Relaxed structures from a DFT study of C on O's site next to a vacancy of O in HfO2 (Pca21); on the O site with 3 Hf at a mean 2.10 Å and the O site with 4 Hf at a mean 2.18 Å

They can include metastable forms, forms that only their symmetry keeps from distorting, and reference structures, such as a clean host or a free molecule. Many lattices were held, and may come from another functional. Learned potentials proposed many of the starting structures, and made any amorphous part.

A supercell with the defect (1 C, 48 Hf and 94 O atoms, charge -1, net moment 1 μB), relaxed in HSE06:
143
Lattice="-5.2461 -10.0602 5.0588 -5.2461 5.0301 -10.1176 5.2461 -5.0301 -10.1176" pbc="T T T"
Hf -0.105 -1.09 -17.622
O -1.425 -4.857 -16.438
O -1.493 0.157 -16.412
O -0.737 -2.195 -15.87
Hf -2.461 -6.221 -15.155
Hf 0.174 -3.85 -15.162
Hf -2.472 -1.204 -15.159
O -3.837 -5.193 -13.918
O -1.216 -4.837 -13.909
O -3.852 -0.193 -13.904
O -1.25 0.143 -13.878
O -4.489 -7.842 -13.459
O -4.541 -2.857 -13.36
O -1.915 -7.164 -13.341
O 0.684 -2.888 -13.327
O -1.924 -2.182 -13.341
Hf -2.802 -8.985 -12.729
Hf -5.398 -6.234 -12.658
Hf -0.184 -6.208 -12.642
Hf -2.793 -3.86 -12.646
Hf 2.45 -3.848 -12.643
Hf -0.167 -1.187 -12.612
Hf -2.804 1.162 -12.641
C -3.973 -10.065 -11.355
O -1.289 -9.81 -11.431
O -3.992 -5.265 -11.371
O 1.214 -5.224 -11.37
O -1.386 -4.808 -11.375
O 3.842 -4.843 -11.384
O -4.032 -0.19 -11.37
O -1.415 0.189 -11.369
O -5.903 -7.212 -10.872
O -0.77 -7.197 -10.818
O -3.327 -2.871 -10.826
O 1.919 -2.861 -10.821
O -5.949 -2.171 -10.835
O -0.704 -2.161 -10.797
O -3.332 2.166 -10.849
Hf -2.503 -11.13 -10.169
Hf -5.154 -8.94 -10.065
Hf 0.178 -8.894 -10.134
Hf 2.814 -6.211 -10.089
Hf -2.414 -6.124 -10.088
Hf -5.067 -3.855 -10.118
Hf 0.195 -3.852 -10.113
Hf -2.454 -1.166 -10.098
Hf -5.071 1.195 -10.086
O -1.242 -9.851 -8.874
O -6.452 -4.853 -8.871
O -1.216 -4.837 -8.853
O -6.46 0.183 -8.852
O -3.835 -5.193 -8.846
O 1.406 -5.22 -8.845
O 4.042 -4.814 -8.837
O -3.834 -0.173 -8.84
O -1.209 0.182 -8.847
O -3.864 -10.283 -8.742
O -1.926 -12.229 -8.269
O -4.504 -7.862 -8.327
O 0.685 -7.893 -8.303
O -7.145 -7.223 -8.334
O -1.93 -7.183 -8.307
O 3.306 -7.215 -8.326
O -4.549 -2.851 -8.305
O 0.703 -2.862 -8.295
O -7.162 -2.171 -8.315
O -1.925 -2.165 -8.292
O -4.534 2.191 -8.292
Hf -0.205 -11.237 -7.601
Hf -2.807 -8.884 -7.582
Hf 2.448 -8.881 -7.587
Hf -5.41 -6.203 -7.595
Hf -0.176 -6.215 -7.576
Hf -8.048 -3.859 -7.611
Hf 2.45 -3.865 -7.582
Hf -2.804 -3.84 -7.567
Hf -5.428 -1.166 -7.573
Hf -0.171 -1.17 -7.58
Hf -2.809 1.21 -7.562
O -9.275 -5.219 -6.379
O -6.651 -4.843 -6.354
O 1.196 -10.257 -6.328
O -4.04 -10.243 -6.276
O -1.413 -9.866 -6.328
O -4.036 -5.216 -6.324
O 1.182 -5.215 -6.315
O -1.422 -4.839 -6.323
O -4.038 -0.19 -6.318
O -1.406 0.189 -6.326
O -0.709 -12.223 -5.78
O -3.329 -7.886 -5.77
O 1.895 -7.899 -5.783
O -5.944 -7.213 -5.81
O -0.711 -7.202 -5.773
O -8.565 -2.868 -5.813
O -3.332 -2.854 -5.773
O 1.922 -2.856 -5.775
O -5.953 -2.174 -5.771
O -0.707 -2.168 -5.777
O -3.326 2.156 -5.744
Hf 0.175 -13.921 -5.086
Hf -2.446 -11.23 -5.05
Hf 0.167 -8.901 -5.061
Hf -7.683 -6.215 -5.096
Hf -2.449 -6.205 -5.052
Hf -5.072 -3.854 -5.057
Hf 0.168 -3.852 -5.055
Hf -2.453 -1.158 -5.056
Hf -5.075 -8.887 -5.037
O -9.083 -5.227 -3.904
O -3.83 -10.252 -3.78
O -1.212 -9.879 -3.798
O -3.83 -5.211 -3.799
O -6.451 -4.877 -3.84
O -1.213 -4.841 -3.795
O -3.837 -0.2 -3.789
O -1.213 0.19 -3.802
O -7.144 -7.208 -3.285
O 0.711 -2.86 -3.251
O -1.918 -2.173 -3.261
O -1.914 -12.23 -3.239
O -4.524 -7.891 -3.246
O -1.913 -7.197 -3.243
O -4.547 -2.869 -3.243
Hf -2.788 -8.891 -2.522
Hf -5.408 -6.199 -2.524
Hf -0.172 -6.199 -2.52
Hf -2.791 -3.855 -2.525
Hf -0.177 -1.173 -2.542
O -4.027 -10.241 -1.273
O -1.386 -9.871 -1.271
O -3.984 -5.236 -1.271
O -1.396 -4.832 -1.262
O -5.965 -7.191 -0.751
O -3.322 -7.894 -0.715
O -3.348 -2.846 -0.732
O -0.707 -2.173 -0.737
Hf -2.433 -11.234 -0.011
Hf -5.084 -8.865 -0.012
Hf -2.445 -6.198 0.001
O -3.83 -10.253 1.232
O -3.848 -5.212 1.251
O -4.545 -7.887 1.793
